Relaxed structures: P-421c Pd4Se(110) on P63mc MoN(10-11)

2 cells of Pd4Se(110) on 2 of MoN(10-11), with [001] along [1-210]; the film is strained by +1.1% and +1.0% in the plane and −0.9% along its normal. The learned potential PET-MAD placed the film on the substrate, for up to three pairs of terminations. DFT then relaxed up to 6 Å on each side of the interface, with the rest of the substrate held and the rest of the film rigid, and the same atoms of each slab alone.

The interface (64 Mo, 64 N, 64 Pd and 16 Se atoms), relaxed in r2SCAN+rVV10:
208
Lattice="5.7333 0 0 0 15.0239 0 0 0 43.2" pbc="T T F"
N 1.433 6.749 7.417
N 4.295 6.746 7.419
N 1.428 14.258 7.419
N 4.3 14.261 7.417
Mo 1.426 1.411 7.849
Mo 2.861 5.331 7.848
Mo 4.292 8.923 7.849
Mo 5.727 12.843 7.848
Mo 4.306 1.41 7.853
N 1.435 3.567 7.914
N 4.299 3.567 7.912
Mo 0 5.321 7.861
Mo 1.439 8.922 7.853
N 1.432 11.079 7.912
N 4.301 11.079 7.914
Mo 2.867 12.833 7.861
N 0.003 0.843 9.302
N 2.862 0.864 9.283
N 2.869 8.354 9.302
N 5.729 8.376 9.283
Mo 2.872 2.974 9.362
Mo 5.729 2.968 9.356
Mo 0.005 10.486 9.362
Mo 2.862 10.48 9.356
Mo 1.398 6.71 9.531
Mo 4.336 6.71 9.532
Mo 1.469 14.222 9.532
Mo 4.265 14.222 9.531
N 2.867 5.147 9.868
N 5.732 5.105 9.924
N 2.866 12.617 9.924
N 0 12.659 9.868
N 4.297 2.624 11.049
N 1.429 2.665 11.039
N 1.431 10.136 11.049
N 4.296 10.177 11.039
Mo 0.034 1.072 11.514
Mo 2.814 1.056 11.495
Mo 1.511 4.782 11.529
Mo 4.218 4.765 11.527
Mo 2.901 8.584 11.514
Mo 5.681 8.568 11.495
Mo 1.351 12.277 11.527
Mo 4.378 12.294 11.529
N 4.296 6.913 11.722
N 1.433 6.95 11.714
N 1.429 14.425 11.722
N 4.3 14.462 11.714
N 0 4.23 12.94
N 2.867 11.742 12.94
N 2.867 4.096 13.056
N 0 11.607 13.056
Mo 1.318 2.552 13.224
Mo 4.416 2.552 13.224
Mo 2.867 6.264 13.174
Mo 1.549 10.064 13.224
Mo 4.184 10.064 13.224
Mo 0 13.776 13.174
Mo 0 6.326 13.297
Mo 2.867 13.838 13.297
N 2.867 1.019 13.559
N 0 8.531 13.559
N 0 0.886 13.677
N 2.867 8.399 13.677
N 1.432 5.869 14.801
N 4.301 5.869 14.801
N 1.435 13.381 14.801
N 4.299 13.381 14.801
Mo 1.549 0.526 15.187
Mo 4.184 0.526 15.187
Mo 0 4.211 15.16
Mo 2.867 4.326 15.237
Mo 1.318 8.038 15.187
Mo 4.416 8.038 15.187
Mo 2.867 11.723 15.16
Mo 0 11.838 15.237
N 1.432 2.661 15.424
N 4.301 2.661 15.424
N 1.435 10.173 15.424
N 4.299 10.173 15.424
N 5.732 14.974 16.65
N 5.729 7.367 16.748
N 2.867 7.46 16.659
N 2.873 14.878 16.753
Mo 0.004 2.044 16.915
Mo 2.864 2.023 16.89
Mo 1.537 5.79 16.932
Mo 4.19 5.788 16.935
Mo 0.009 9.537 16.891
Mo 2.854 9.556 16.918
Mo 1.33 13.305 16.936
Mo 4.417 13.301 16.935
N 5.731 4.246 17.329
N 2.873 11.757 17.323
N 2.866 4.168 17.396
N 0.005 11.681 17.402
N 1.427 1.651 18.486
N 4.305 1.672 18.49
N 1.444 9.148 18.493
N 4.288 9.2 18.485
Mo 2.892 0.082 18.901
Mo 5.708 0.051 18.85
Mo 2.914 7.565 18.858
Mo 5.681 7.6 18.898
Mo 1.385 3.871 19.001
Mo 4.35 3.879 19.035
Mo 1.512 11.381 19.006
Mo 4.242 11.388 19.034
N 4.304 5.956 19.146
N 4.297 13.473 19.146
N 1.434 5.983 19.15
N 1.44 13.48 19.162
N 0.013 3.172 20.389
N 2.854 3.257 20.393
N 2.859 10.69 20.429
N 0.018 10.766 20.357
Mo 1.501 1.496 20.569
Mo 4.243 1.514 20.589
Mo 1.382 9.006 20.568
Mo 4.337 9.027 20.587
Mo 0.038 5.434 20.681
Mo 2.829 5.403 20.669
Mo 0.023 12.917 20.666
Mo 2.85 12.949 20.697
N 0.014 0.091 20.937
N 2.867 0.034 21.037
N 0.01 7.538 21
N 2.856 7.615 20.982
Pd 0.007 3.118 22.492
Pd 0.037 10.604 22.486
Pd 2.889 3.077 22.552
Pd 2.924 10.625 22.557
Pd 5.643 0.351 22.997
Pd 4.328 5.435 22.999
Pd 4.363 12.947 23.019
Pd 1.456 5.35 23.07
Pd 2.765 7.851 23.086
Pd 5.563 7.869 23.076
Pd 1.469 12.87 23.079
Pd 2.832 0.328 23.154
Se 4.346 2.175 24.444
Se 4.342 9.693 24.46
Se 1.279 7.005 24.857
Se 1.219 14.541 24.866
Pd 0.399 3.734 25.067
Pd 3.103 4.188 25.101
Pd 0.383 11.254 25.065
Pd 3.082 11.708 25.103
Pd 2.29 9.008 25.847
Pd 2.309 1.476 25.857
Pd 4.941 6.272 25.86
Pd 4.897 13.776 25.858
Pd 5.098 1.457 26.7
Pd 5.091 8.969 26.707
Pd 2.206 6.088 26.815
Pd 2.191 13.607 26.809
Pd 3.312 3.418 27.685
Pd 0.449 4.166 27.682
Pd 3.312 10.93 27.685
Pd 0.449 11.678 27.682
Se 1.343 1.911 28.187
Se 4.214 5.671 28.188
Se 1.343 9.423 28.187
Se 4.214 13.182 28.188
Pd 3.314 0.412 28.691
Pd 0.447 7.169 28.691
Pd 3.314 7.924 28.691
Pd 0.447 14.681 28.691
Pd 5.095 2.425 29.641
Pd 2.231 5.158 29.643
Pd 5.095 9.937 29.641
Pd 2.231 12.67 29.643
Pd 2.23 2.429 30.411
Pd 5.095 5.153 30.413
Pd 2.23 9.941 30.411
Pd 5.095 12.665 30.413
Pd 0.449 0.42 31.372
Pd 3.313 7.164 31.373
Pd 0.449 7.932 31.372
Pd 3.313 14.676 31.373
Se 4.202 1.895 31.867
Se 1.334 5.688 31.868
Se 4.202 9.407 31.867
Se 1.334 13.2 31.868
Pd 0.465 3.431 32.314
Pd 3.332 4.15 32.315
Pd 0.465 10.943 32.314
Pd 3.332 11.662 32.315
Pd 2.254 1.453 33.345
Pd 5.117 6.133 33.343
Pd 2.254 8.965 33.345
Pd 5.117 13.645 33.343
Pd 5.209 1.51 34.053
Pd 2.346 6.077 34.051
Pd 5.209 9.022 34.053
Pd 2.346 13.59 34.051
Pd 3.32 3.446 35.018
Pd 0.456 4.146 35.015
Pd 3.32 10.958 35.018
Pd 0.456 11.658 35.015
Se 1.395 1.95 35.654
Se 4.267 5.637 35.661
Se 1.395 9.462 35.654
Se 4.267 13.149 35.661
Pd 3.369 0.443 35.778
Pd 0.505 7.138 35.775
Pd 3.369 7.955 35.778
Pd 0.505 14.65 35.775

The strained slab of P-421c Pd4Se(110) alone (64 Pd and 16 Se atoms), relaxed in r2SCAN+rVV10:
80
Lattice="5.7333 0 0 0 15.0239 0 0 0 26.88" pbc="T T F"
Pd 5.407 2.779 6.829
Pd 2.549 4.802 6.832
Pd 5.406 10.29 6.83
Pd 2.545 12.313 6.831
Pd 2.253 2.248 7.534
Pd 5.122 5.332 7.536
Pd 2.252 9.759 7.533
Pd 5.121 12.844 7.537
Pd 0.433 0.39 8.309
Pd 3.3 7.189 8.308
Pd 0.432 7.903 8.309
Pd 3.3 14.703 8.309
Se 4.29 1.913 8.747
Se 1.425 5.667 8.748
Se 4.289 9.425 8.748
Se 1.426 13.179 8.748
Pd 0.538 3.435 9.418
Pd 3.404 4.143 9.42
Pd 0.538 10.947 9.418
Pd 3.405 11.655 9.419
Pd 2.244 1.364 10.31
Pd 5.111 6.215 10.31
Pd 2.244 8.876 10.31
Pd 5.111 13.727 10.31
Pd 5.052 1.419 11.047
Pd 2.188 6.161 11.048
Pd 5.052 8.931 11.047
Pd 2.188 13.673 11.047
Pd 3.278 3.416 12.003
Pd 0.415 4.164 12
Pd 3.278 10.928 12.003
Pd 0.415 11.676 12
Se 1.309 1.909 12.504
Se 4.18 5.669 12.505
Se 1.309 9.421 12.504
Se 4.18 13.181 12.505
Pd 3.28 0.41 13.009
Pd 0.413 7.167 13.009
Pd 3.28 7.922 13.009
Pd 0.413 14.679 13.009
Pd 5.06 2.423 13.959
Pd 2.197 5.156 13.96
Pd 5.06 9.935 13.959
Pd 2.197 12.668 13.96
Pd 2.196 2.428 14.729
Pd 5.061 5.151 14.731
Pd 2.196 9.939 14.729
Pd 5.061 12.663 14.731
Pd 0.415 0.418 15.689
Pd 3.278 7.162 15.691
Pd 0.415 7.93 15.689
Pd 3.278 14.674 15.691
Se 4.168 1.893 16.185
Se 1.299 5.686 16.186
Se 4.168 9.405 16.185
Se 1.299 13.198 16.186
Pd 0.431 3.429 16.632
Pd 3.298 4.148 16.633
Pd 0.431 10.941 16.632
Pd 3.298 11.66 16.633
Pd 2.22 1.451 17.663
Pd 5.082 6.131 17.66
Pd 2.22 8.963 17.663
Pd 5.082 13.643 17.66
Pd 5.175 1.508 18.37
Pd 2.312 6.076 18.368
Pd 5.175 9.02 18.37
Pd 2.312 13.588 18.368
Pd 3.286 3.444 19.336
Pd 0.422 4.144 19.333
Pd 3.286 10.956 19.336
Pd 0.422 11.656 19.333
Se 1.361 1.948 19.972
Se 4.233 5.635 19.979
Se 1.361 9.46 19.972
Se 4.233 13.147 19.979
Pd 3.335 0.441 20.095
Pd 0.471 7.136 20.093
Pd 3.335 7.953 20.095
Pd 0.471 14.648 20.093

The interface (64 Mo, 64 N, 64 Pd and 16 Se atoms), relaxed in r2SCAN+rVV10:
208
Lattice="5.7333 0 0 0 15.0239 0 0 0 43.2" pbc="T T F"
N 1.433 6.749 7.355
N 4.295 6.746 7.358
N 1.428 14.258 7.358
N 4.3 14.261 7.355
Mo 1.426 1.411 7.788
Mo 4.306 1.41 7.792
Mo 0 5.321 7.8
Mo 2.861 5.331 7.787
Mo 1.439 8.922 7.792
Mo 4.292 8.923 7.788
Mo 2.867 12.833 7.8
Mo 5.727 12.843 7.787
N 1.435 3.567 7.852
N 4.299 3.567 7.851
N 1.432 11.079 7.851
N 4.301 11.079 7.852
N 0.003 0.843 9.241
N 2.862 0.864 9.222
N 2.869 8.354 9.241
N 5.729 8.376 9.222
Mo 2.872 2.974 9.301
Mo 5.729 2.968 9.295
Mo 0.005 10.486 9.301
Mo 2.862 10.48 9.295
Mo 1.398 6.71 9.47
Mo 4.336 6.71 9.471
Mo 1.469 14.222 9.471
Mo 4.265 14.222 9.47
N 2.867 5.147 9.807
N 0 12.659 9.807
N 5.732 5.105 9.862
N 2.866 12.617 9.862
N 4.297 2.624 10.988
N 1.429 2.665 10.978
N 1.431 10.136 10.988
N 4.296 10.177 10.978
Mo 2.814 1.056 11.434
Mo 5.681 8.568 11.434
Mo 0.034 1.072 11.453
Mo 1.511 4.782 11.468
Mo 4.218 4.765 11.466
Mo 2.901 8.584 11.453
Mo 1.351 12.277 11.466
Mo 4.378 12.294 11.468
N 4.296 6.913 11.66
N 1.433 6.95 11.653
N 1.429 14.425 11.66
N 4.3 14.462 11.653
N 0 4.23 12.879
N 2.867 11.742 12.879
N 2.867 4.096 12.995
N 0 11.607 12.995
Mo 2.867 6.264 13.112
Mo 0 13.776 13.112
Mo 1.318 2.552 13.163
Mo 4.416 2.552 13.163
Mo 0 6.326 13.236
Mo 1.549 10.064 13.163
Mo 4.184 10.064 13.163
Mo 2.867 13.838 13.236
N 2.867 1.019 13.498
N 0 8.531 13.498
N 0 0.886 13.616
N 2.867 8.399 13.616
N 1.432 5.869 14.74
N 4.301 5.869 14.74
N 1.435 13.381 14.74
N 4.299 13.381 14.74
Mo 1.549 0.526 15.126
Mo 4.184 0.526 15.126
Mo 0 4.211 15.099
Mo 1.318 8.038 15.126
Mo 4.416 8.038 15.126
Mo 2.867 11.723 15.099
Mo 2.867 4.326 15.176
Mo 0 11.838 15.176
N 1.432 2.661 15.362
N 4.301 2.661 15.362
N 1.435 10.173 15.362
N 4.299 10.173 15.362
N 2.868 7.477 16.566
N 0.001 14.968 16.592
N 0.001 7.375 16.687
N 2.865 14.88 16.682
Mo 2.872 2.034 16.836
Mo 5.728 2.036 16.846
Mo 0.005 9.533 16.829
Mo 1.548 5.804 16.893
Mo 4.192 5.804 16.892
Mo 2.866 9.577 16.881
Mo 1.334 13.294 16.869
Mo 4.405 13.299 16.87
N 0.002 4.249 17.264
N 2.868 4.17 17.343
N 0.002 11.676 17.334
N 2.865 11.76 17.279
N 4.306 1.648 18.421
N 1.424 1.694 18.417
N 1.448 9.174 18.455
N 4.282 9.172 18.457
Mo 2.863 7.514 18.728
Mo 0.038 0.09 18.837
Mo 2.827 0.095 18.808
Mo 5.729 7.613 18.87
Mo 1.401 3.869 18.98
Mo 4.326 3.865 18.965
Mo 1.477 11.39 18.985
Mo 4.243 11.396 18.965
N 1.426 5.956 19.099
N 4.299 5.95 19.11
N 1.426 13.472 19.083
N 4.303 13.499 19.093
N 5.726 3.202 20.37
N 2.871 3.253 20.362
N 2.877 10.747 20.391
N 5.726 10.813 20.373
Mo 1.439 1.51 20.525
Mo 4.303 1.533 20.51
Mo 2.873 5.38 20.6
Mo 5.721 5.438 20.622
Mo 1.354 9.041 20.554
Mo 4.432 9.082 20.575
Mo 2.885 12.91 20.586
Mo 5.71 12.959 20.624
N 2.84 7.639 20.773
N 2.835 0.057 20.869
N 5.73 0.102 20.899
N 0.004 7.542 20.924
Pd 0.253 3.105 22.468
Pd 0.199 10.585 22.473
Pd 3.136 7.796 22.716
Pd 3.083 0.225 22.815
Pd 4.236 5.118 23.083
Pd 1.372 5.694 23.077
Pd 4.222 12.626 23.087
Pd 1.327 13.172 23.065
Se 2.4 3.524 23.76
Se 2.399 11.034 23.77
Se 5.265 7.29 23.896
Se 5.272 14.817 23.896
Pd 4.298 2.064 24.399
Pd 1.343 8.884 24.423
Pd 4.292 9.558 24.413
Pd 1.337 1.393 24.469
Pd 0.341 4.105 25.223
Pd 0.335 11.603 25.221
Pd 3.191 6.776 25.275
Pd 3.222 14.271 25.325
Pd 3.197 4.082 26.002
Pd 3.194 11.578 26.011
Pd 0.35 6.795 26.079
Pd 0.355 14.304 26.079
Pd 4.278 1.302 27.02
Pd 4.274 8.803 27.028
Pd 1.41 9.597 27.04
Pd 1.416 2.1 27.062
Se 5.176 3.578 27.482
Se 2.321 7.309 27.525
Se 5.178 11.086 27.485
Se 2.317 14.827 27.533
Pd 1.419 5.059 28.003
Pd 4.286 5.813 28.003
Pd 1.419 12.57 28.003
Pd 4.286 13.325 28.003
Pd 0.333 0.315 28.953
Pd 3.203 3.047 28.954
Pd 0.333 7.827 28.953
Pd 3.203 10.559 28.954
Pd 3.202 0.319 29.723
Pd 0.333 3.042 29.725
Pd 3.202 7.831 29.723
Pd 0.333 10.554 29.725
Pd 4.284 5.063 30.677
Pd 1.421 5.811 30.674
Pd 4.284 12.575 30.677
Pd 1.421 13.323 30.674
Se 2.315 3.557 31.179
Se 5.186 7.316 31.18
Se 2.315 11.069 31.179
Se 5.186 14.828 31.18
Pd 1.417 1.297 31.584
Pd 4.282 2.062 31.585
Pd 1.417 8.809 31.584
Pd 4.282 9.575 31.585
Pd 0.478 3.918 32.845
Pd 3.349 6.953 32.847
Pd 0.478 11.43 32.845
Pd 3.349 14.465 32.847
Pd 3.479 4.117 33.222
Pd 0.618 6.755 33.223
Pd 3.479 11.63 33.222
Pd 0.618 14.267 33.223
Pd 4.978 1.503 34.131
Pd 2.112 1.858 34.131
Pd 4.978 9.015 34.131
Pd 2.112 9.37 34.131
Pd 1.998 5.301 35.133
Pd 4.864 5.572 35.128
Pd 1.998 12.813 35.133
Pd 4.864 13.084 35.128
Se 0.436 3.372 35.33
Se 3.305 7.497 35.333
Se 0.436 10.884 35.33
Se 3.305 15.009 35.333
Pd 0.847 0.146 35.848
Pd 3.713 3.219 35.848
Pd 0.847 7.658 35.848
Pd 3.713 10.731 35.848

The strained slab of P-421c Pd4Se(110) alone (64 Pd and 16 Se atoms), relaxed in r2SCAN+rVV10:
80
Lattice="5.7333 0 0 0 15.0239 0 0 0 26.88" pbc="T T F"
Pd 3.674 0.121 6.983
Pd 0.808 3.229 6.983
Pd 3.674 7.633 6.983
Pd 0.808 10.741 6.983
Se 3.252 3.387 7.421
Se 0.386 7.475 7.42
Se 3.252 10.899 7.421
Se 0.386 14.987 7.42
Pd 4.801 5.274 7.716
Pd 1.934 5.589 7.717
Pd 4.801 12.786 7.716
Pd 1.934 13.101 7.717
Pd 2.015 1.462 8.632
Pd 4.882 1.888 8.631
Pd 2.015 8.974 8.632
Pd 4.882 9.4 8.631
Pd 0.554 4.11 9.584
Pd 3.421 6.752 9.585
Pd 0.554 11.622 9.584
Pd 3.421 14.263 9.585
Pd 3.267 3.906 9.938
Pd 0.401 6.956 9.938
Pd 3.267 11.418 9.938
Pd 0.401 14.468 9.938
Pd 4.245 1.289 11.191
Pd 1.38 2.061 11.193
Pd 4.245 8.801 11.191
Pd 1.38 9.573 11.193
Se 5.113 3.571 11.606
Se 2.245 7.29 11.607
Se 5.113 11.083 11.606
Se 2.245 14.802 11.607
Pd 1.38 5.053 12.101
Pd 4.246 5.807 12.101
Pd 1.38 12.565 12.101
Pd 4.246 13.319 12.101
Pd 0.293 0.309 13.05
Pd 3.164 3.041 13.052
Pd 0.293 7.821 13.05
Pd 3.164 10.553 13.052
Pd 3.162 0.313 13.82
Pd 0.294 3.036 13.823
Pd 3.162 7.825 13.82
Pd 0.294 10.548 13.823
Pd 4.244 5.057 14.775
Pd 1.382 5.805 14.772
Pd 4.244 12.569 14.775
Pd 1.382 13.317 14.772
Se 2.276 3.55 15.276
Se 5.147 7.31 15.278
Se 2.276 11.062 15.276
Se 5.147 14.822 15.278
Pd 1.378 1.291 15.682
Pd 4.243 2.057 15.683
Pd 1.378 8.803 15.682
Pd 4.243 9.569 15.683
Pd 0.438 3.912 16.943
Pd 3.31 6.947 16.945
Pd 0.438 11.424 16.943
Pd 3.31 14.459 16.945
Pd 3.44 4.112 17.32
Pd 0.578 6.749 17.321
Pd 3.44 11.623 17.32
Pd 0.578 14.261 17.321
Pd 4.939 1.497 18.229
Pd 2.073 1.852 18.229
Pd 4.939 9.009 18.229
Pd 2.073 9.364 18.229
Pd 1.959 5.296 19.231
Pd 4.825 5.566 19.226
Pd 1.959 12.807 19.231
Pd 4.825 13.078 19.226
Se 0.397 3.366 19.428
Se 3.265 7.491 19.431
Se 0.397 10.878 19.428
Se 3.265 15.003 19.431
Pd 0.807 0.14 19.946
Pd 3.674 3.213 19.945
Pd 0.807 7.652 19.946
Pd 3.674 10.725 19.945

The interface (64 Mo, 64 N, 64 Pd and 16 Se atoms), relaxed in r2SCAN+rVV10:
208
Lattice="5.7333 0 0 0 15.0239 0 0 0 43.2" pbc="T T F"
N 1.433 6.749 7.215
N 4.295 6.746 7.217
N 1.428 14.258 7.217
N 4.3 14.261 7.215
Mo 1.426 1.411 7.647
Mo 2.861 5.331 7.646
Mo 4.292 8.923 7.647
Mo 5.727 12.843 7.646
Mo 4.306 1.41 7.651
N 1.435 3.567 7.712
N 4.299 3.567 7.71
Mo 0 5.321 7.659
Mo 1.439 8.922 7.651
N 1.432 11.079 7.71
N 4.301 11.079 7.712
Mo 2.867 12.833 7.659
N 0.003 0.843 9.1
N 2.862 0.864 9.081
N 2.869 8.354 9.1
N 5.729 8.376 9.081
Mo 2.872 2.974 9.16
Mo 5.729 2.968 9.154
Mo 0.005 10.486 9.16
Mo 2.862 10.48 9.154
Mo 1.398 6.71 9.329
Mo 4.336 6.71 9.33
Mo 1.469 14.222 9.33
Mo 4.265 14.222 9.329
N 2.867 5.147 9.666
N 5.732 5.105 9.722
N 2.866 12.617 9.722
N 0 12.659 9.666
N 4.297 2.624 10.847
N 1.429 2.665 10.837
N 1.431 10.136 10.847
N 4.296 10.177 10.837
Mo 0.034 1.072 11.312
Mo 2.814 1.056 11.293
Mo 1.511 4.782 11.327
Mo 4.218 4.765 11.325
Mo 2.901 8.584 11.312
Mo 5.681 8.568 11.293
Mo 1.351 12.277 11.325
Mo 4.378 12.294 11.327
N 4.296 6.913 11.519
N 1.433 6.95 11.512
N 1.429 14.425 11.519
N 4.3 14.462 11.512
N 0 4.23 12.738
N 2.867 11.742 12.738
N 2.867 4.096 12.854
N 0 11.607 12.854
Mo 1.318 2.552 13.022
Mo 4.416 2.552 13.022
Mo 2.867 6.264 12.972
Mo 1.549 10.064 13.022
Mo 4.184 10.064 13.022
Mo 0 13.776 12.972
Mo 0 6.326 13.095
Mo 2.867 13.838 13.095
N 2.867 1.019 13.357
N 0 8.531 13.357
N 0 0.886 13.475
N 2.867 8.399 13.475
N 1.432 5.869 14.599
N 4.301 5.869 14.599
N 1.435 13.381 14.599
N 4.299 13.381 14.599
Mo 1.549 0.526 14.985
Mo 4.184 0.526 14.985
Mo 0 4.211 14.958
Mo 2.867 4.326 15.035
Mo 1.318 8.038 14.985
Mo 4.416 8.038 14.985
Mo 2.867 11.723 14.958
Mo 0 11.838 15.035
N 1.432 2.661 15.222
N 4.301 2.661 15.222
N 1.435 10.173 15.222
N 4.299 10.173 15.222
N 0 7.365 16.543
N 2.865 7.455 16.451
N 2.862 14.875 16.541
N 5.726 14.968 16.45
Mo 2.891 2.023 16.691
Mo 5.711 2.035 16.708
Mo 1.54 5.787 16.733
Mo 4.196 5.779 16.725
Mo 2.897 9.545 16.71
Mo 5.713 9.538 16.69
Mo 1.325 13.3 16.733
Mo 4.391 13.289 16.724
N 0.003 4.244 17.145
N 2.873 4.163 17.203
N 5.729 11.671 17.197
N 2.866 11.76 17.154
N 1.43 1.708 18.26
N 4.313 1.665 18.315
N 1.441 9.222 18.261
N 4.304 9.175 18.314
Mo 0.059 0.109 18.679
Mo 2.826 0.131 18.719
Mo 0.061 7.649 18.71
Mo 2.826 7.619 18.694
Mo 1.393 3.883 18.848
Mo 4.327 3.892 18.856
N 1.434 5.98 18.93
N 4.277 6.002 18.945
Mo 1.428 11.399 18.857
Mo 4.291 11.405 18.856
N 1.428 13.494 18.933
N 4.291 13.514 18.942
N 0.012 3.218 20.234
N 2.87 3.256 20.187
N 2.869 10.74 20.19
N 0.004 10.758 20.225
Mo 1.451 1.512 20.409
Mo 4.256 1.492 20.407
Mo 0.007 5.448 20.416
Mo 1.4 9.022 20.414
Mo 4.293 9.005 20.407
Mo 0.004 12.951 20.424
Mo 2.871 5.419 20.464
Mo 2.87 12.94 20.459
N 5.701 0.094 20.742
N 2.868 0.044 20.779
N 2.854 7.589 20.754
N 5.691 7.567 20.77
Pd 0.462 3.686 22.491
Pd 0.488 11.198 22.512
Pd 3.332 2.792 22.578
Pd 3.348 10.309 22.573
Se 4.191 5.208 22.696
Se 4.21 12.716 22.696
Se 1.342 1.325 23.058
Se 1.355 8.843 23.055
Pd 0.552 6.51 23.186
Pd 0.562 14.013 23.198
Pd 3.387 14.916 23.44
Pd 3.389 7.41 23.451
Pd 5.161 1.909 24.411
Pd 2.347 4.681 24.351
Pd 5.168 9.421 24.411
Pd 2.365 12.19 24.36
Pd 5.166 4.654 25.055
Pd 5.172 12.165 25.066
Pd 2.31 1.936 25.181
Pd 2.313 9.449 25.185
Pd 0.497 7.355 25.983
Pd 0.497 14.869 25.987
Pd 3.383 6.642 26.089
Pd 3.385 14.161 26.083
Se 1.386 5.133 26.548
Se 1.391 12.648 26.548
Se 4.266 1.383 26.607
Se 4.27 8.891 26.605
Pd 0.494 2.9 27.092
Pd 3.391 3.67 27.081
Pd 0.499 10.412 27.093
Pd 3.395 11.18 27.086
Pd 2.277 0.881 28.015
Pd 5.141 5.66 28.013
Pd 2.277 8.393 28.015
Pd 5.141 13.172 28.013
Pd 5.141 0.876 28.785
Pd 2.276 5.664 28.783
Pd 5.141 8.387 28.785
Pd 2.276 13.176 28.783
Pd 3.358 2.896 29.738
Pd 0.495 3.645 29.735
Pd 3.358 10.408 29.738
Pd 0.495 11.157 29.735
Se 1.389 1.39 30.239
Se 4.26 5.149 30.24
Se 1.389 8.902 30.239
Se 4.26 12.661 30.24
Pd 0.493 6.648 30.743
Pd 3.36 7.402 30.744
Pd 0.493 14.16 30.743
Pd 3.36 14.914 30.744
Pd 5.165 1.836 31.728
Pd 2.306 4.705 31.724
Pd 5.165 9.348 31.728
Pd 2.306 12.217 31.724
Pd 2.37 1.955 32.397
Pd 5.243 4.587 32.401
Pd 2.37 9.467 32.397
Pd 5.243 12.099 32.401
Pd 3.566 6.685 33.343
Pd 0.704 7.369 33.34
Pd 3.566 14.197 33.343
Pd 0.704 14.881 33.34
Se 1.544 5.154 34.046
Se 1.544 12.666 34.046
Se 4.424 1.375 34.056
Se 4.424 8.887 34.056
Pd 0.552 2.908 34.383
Pd 3.419 3.628 34.373
Pd 0.552 10.42 34.383
Pd 3.419 11.14 34.373
Pd 2.373 1.089 35.232
Pd 5.227 5.458 35.231
Pd 2.373 8.601 35.232
Pd 5.227 12.97 35.231
Pd 5.559 0.483 35.964
Pd 2.662 6.055 35.954
Pd 5.559 7.995 35.964
Pd 2.662 13.567 35.954

The strained slab of P-421c Pd4Se(110) alone (64 Pd and 16 Se atoms), relaxed in r2SCAN+rVV10:
80
Lattice="5.7333 0 0 0 15.0239 0 0 0 26.88" pbc="T T F"
Pd 3.441 2.81 6.807
Pd 0.575 3.662 6.807
Pd 3.443 10.321 6.808
Pd 0.576 11.174 6.807
Se 1.458 1.313 6.903
Se 4.325 5.158 6.904
Se 1.459 8.826 6.902
Se 4.325 12.669 6.903
Pd 0.518 6.625 7.591
Pd 3.386 7.36 7.589
Pd 0.518 14.136 7.591
Pd 3.384 14.87 7.59
Pd 5.301 1.783 8.521
Pd 2.435 4.688 8.521
Pd 5.303 9.296 8.522
Pd 2.436 12.199 8.521
Pd 2.303 1.876 9.225
Pd 5.169 4.595 9.226
Pd 2.303 9.388 9.225
Pd 5.169 12.107 9.226
Pd 3.404 6.625 10.243
Pd 0.538 7.358 10.246
Pd 3.403 14.137 10.244
Pd 0.538 14.87 10.245
Se 4.271 1.367 10.688
Se 1.403 5.103 10.688
Se 4.271 8.879 10.688
Se 1.403 12.615 10.688
Pd 0.516 2.856 11.213
Pd 3.383 3.612 11.213
Pd 0.517 10.368 11.213
Pd 3.383 11.125 11.213
Pd 2.288 0.846 12.145
Pd 5.151 5.625 12.143
Pd 2.288 8.358 12.145
Pd 5.151 13.137 12.143
Pd 5.152 0.84 12.916
Pd 2.287 5.629 12.914
Pd 5.152 8.352 12.916
Pd 2.287 13.141 12.914
Pd 3.369 2.861 13.868
Pd 0.506 3.61 13.865
Pd 3.369 10.373 13.868
Pd 0.506 11.122 13.865
Se 1.4 1.355 14.37
Se 4.271 5.114 14.371
Se 1.4 8.867 14.37
Se 4.271 12.626 14.371
Pd 0.504 6.613 14.874
Pd 3.371 7.367 14.874
Pd 0.504 14.125 14.874
Pd 3.371 14.879 14.874
Pd 5.175 1.801 15.859
Pd 2.316 4.67 15.855
Pd 5.175 9.313 15.859
Pd 2.316 12.182 15.855
Pd 2.38 1.919 16.528
Pd 5.254 4.552 16.531
Pd 2.38 9.431 16.528
Pd 5.254 12.064 16.531
Pd 3.577 6.65 17.474
Pd 0.715 7.334 17.471
Pd 3.577 14.162 17.474
Pd 0.715 14.846 17.471
Se 4.434 1.34 18.187
Se 1.555 5.119 18.177
Se 4.434 8.852 18.187
Se 1.555 12.63 18.177
Pd 0.563 2.873 18.514
Pd 3.43 3.592 18.503
Pd 0.563 10.385 18.514
Pd 3.43 11.104 18.503
Pd 2.384 1.054 19.362
Pd 5.238 5.423 19.362
Pd 2.384 8.566 19.362
Pd 5.238 12.935 19.362
Pd 5.57 0.447 20.094
Pd 2.672 6.019 20.085
Pd 5.57 7.959 20.094
Pd 2.672 13.531 20.085
